Relaxed surfaces of ZnTi2O4F2 (C2)

Miller indices refer to the conventional cell with roughly a = 9.7 Å, b = 3.7 Å, c = 6.3 Å, beta = 116.5°. A slab's termination, or an adsorbate's site, needn't be the most stable one. Unless it was free, the lattice is the bulk crystal's, which may come from another functional.

A (110) slab (6 F, 12 O, 6 Ti and 3 Zn atoms), relaxed in r2SCAN with the first 9 atoms held:
27
Lattice="5.2028 0 0 2.4297 5.7308 0 0 0 23.9256" pbc="T T F"
F 3.054 0.94 10.779
O 4.743 3.866 10.963
Ti 6.374 5.039 11.407
O 0.385 0 11.932
O 2.042 3.383 12.018
Zn 1.129 1.727 12.193
Ti 3.686 4.075 12.542
O 5.32 5.247 12.979
F 4.585 2.439 13.146
F 7.322 5.404 6.704
O 6.215 3.055 7.711
Ti 2.402 4.261 8.034
O 3.44 2.625 8.501
O 4.177 5.049 8.471
Zn 2.261 1.128 8.857
Ti 5.016 3.443 9.038
O 6.698 4.749 9.53
F 5.9 1.832 9.945
F 1.725 1.558 14.153
O 3.402 4.314 14.456
Ti 5.077 5.583 14.919
Zn 5.303 2.237 15.212
O 4.225 0.692 15.466
O 5.906 4.005 15.513
Ti 2.512 4.791 15.953
O 1.468 0.22 16.299
F 2.787 3.568 17.222

A (10-1) slab (8 F, 16 O, 8 Ti and 4 Zn atoms), relaxed in r2SCAN:
36
Lattice="3.7215 0 0 0 9.0889 0 0 0 26.1089" pbc="T T F"
O 3.71 0.89 7.384
F 0.006 3.722 7.808
F 3.705 6.277 8.051
O 1.845 7.898 8.247
Ti 3.709 8.46 8.309
Ti 3.72 2.163 8.735
Zn 1.843 5.968 8.677
O 1.861 2.36 9.149
O 3.715 0.325 9.811
O 1.849 5.036 10.309
O 0.003 2.935 10.681
Ti 1.873 3.173 10.968
F 1.816 7.742 11.223
Zn 0.345 0.09 11.649
F 1.866 1.434 11.89
Ti 1.843 5.917 11.98
O 3.7 6.231 12.241
O 1.87 4.119 12.636
O 0.009 8.774 13.473
O 1.839 6.661 13.868
Ti 3.704 6.976 14.129
F 0.005 2.37 14.219
Zn 2.206 3.714 14.46
F 3.676 5.151 14.886
Ti 0.013 0.63 15.141
O 1.864 0.868 15.428
O 3.71 7.857 15.8
O 1.854 3.479 16.298
O 0.001 1.444 16.96
Ti 1.859 1.641 17.374
Zn 3.704 6.925 17.432
Ti 1.848 4.432 17.8
O 3.706 4.995 17.861
F 1.844 6.616 18.058
F 1.867 0.082 18.301
O 1.849 2.913 18.725

A (001) slab (12 F, 24 O, 12 Ti and 6 Zn atoms), relaxed in r2SCAN with the first 24 atoms held:
54
Lattice="5.2028 0 0 -2.5409 6.9506 0 0 0 31.6644" pbc="T T F"
F 4.274 0.381 12.458
F 0.402 3.856 12.458
Zn 3.68 2.333 13.005
Zn -0.192 5.809 13.005
F 1.933 1.277 13.552
F 3.264 4.752 13.552
O -0.611 2.237 14.667
O 0.72 5.712 14.667
Ti 1.034 1.608 15.264
O 2.091 3.199 15.314
Ti 2.365 5.083 15.264
O -1.781 6.675 15.314
O 2.668 0.986 16.35
O -1.204 4.461 16.35
Ti 3.722 2.571 16.4
Ti -0.15 6.046 16.4
O 0.163 1.94 16.998
O 1.494 5.416 16.998
F 2.831 2.925 18.112
F -1.04 6.401 18.112
Zn 0.907 1.403 18.66
Zn 2.238 4.878 18.66
F 4.363 0.346 19.207
F 0.491 3.822 19.207
F -0.741 2.121 7.723
F 0.679 5.909 7.723
Zn 4.61 0.244 7.883
O 2.162 3.193 9.05
O -1.715 6.646 8.996
O 3.533 0.656 9.638
Ti 3.744 2.608 9.585
O -0.362 4.144 9.597
Ti -0.11 5.984 9.61
O 1.551 5.407 10.65
O 0.247 1.906 10.668
Ti 1.308 3.487 10.687
Ti 5.156 0.047 10.784
O 2.944 2.867 11.349
O -0.939 6.342 11.336
O 1.818 1.301 20.328
O 3.142 4.778 20.315
Ti 3.469 0.65 20.88
O -0.665 2.253 21.017
Ti -0.423 4.162 20.978
O 0.641 5.752 20.993
O 5.096 0.053 22.026
Ti 0.996 1.678 22.055
O 1.251 3.516 22.066
Ti 2.349 5.055 22.079
O -1.269 4.482 22.615
O 2.604 1.021 22.667
Zn 4.019 0.464 23.78
F 0.208 1.749 23.939
F 1.625 5.538 23.942

A (010) slab (12 F, 24 O, 12 Ti and 6 Zn atoms), relaxed in r2SCAN with the first 18 atoms held:
54
Lattice="6.2246 0 0 2.1629 8.8278 0 0 0 24.2531" pbc="T T F"
O 4.344 0.111 11.085
Ti 3.065 1.461 11.084
O 1.348 2.595 11.081
F 4.22 3.047 11.071
F 4.167 5.781 11.071
O 7.039 6.233 11.081
Ti 5.322 7.367 11.084
O 4.043 8.717 11.085
Zn 0 0 11.321
F 6.198 1.367 12.932
O 2.845 1.819 12.941
Ti 1.128 2.953 12.945
O 6.074 4.303 12.946
O 2.313 4.525 12.946
Ti 7.259 5.874 12.945
O 5.542 7.009 12.941
F 2.19 7.461 12.932
Zn 4.194 4.414 13.182
F 3.781 2.586 6.334
F 4.607 6.242 6.334
O 4.369 0.126 7.262
O 4.019 8.702 7.262
Ti 2.898 1.464 7.393
O 1.284 2.449 7.417
O 7.104 6.379 7.417
Ti 5.49 7.364 7.393
Zn 0 0 7.735
Ti 1.115 2.954 9.116
Ti 7.272 5.873 9.116
O 2.96 1.858 9.203
O 6.043 4.302 9.152
O 2.344 4.526 9.152
O 5.428 6.97 9.203
F 6.19 1.337 9.337
F 2.197 7.491 9.337
Zn 4.194 4.414 9.56
O 1.334 2.678 14.844
F 4.244 3.081 14.836
F 4.143 5.746 14.836
O 7.053 6.149 14.844
O 4.366 0.101 14.919
Ti 3.055 1.439 14.862
Ti 5.333 7.389 14.862
O 4.021 8.727 14.919
Zn 0 0 15.432
Zn 4.194 4.414 16.483
Ti 1.309 2.928 16.601
Ti 7.079 5.9 16.601
O 2.825 1.911 16.665
O 5.562 6.917 16.665
F 6.314 1.465 16.882
O 6.055 4.28 16.907
O 2.333 4.547 16.907
F 2.074 7.362 16.882
